Relaxed crystal structures

Ge2Po (Cmcm), relaxed in r2SCAN+D4:
{"group": "Cmcm", "cell": {"a": 4.157, "b": 20.434, "c": 4.084}, "sites": [["Ge", "4c", 0, 0.0345, 0.25], ["Ge", "4c", 0, 0.6016, 0.25], ["Po", "4c", 0, 0.3111, 0.25]]}
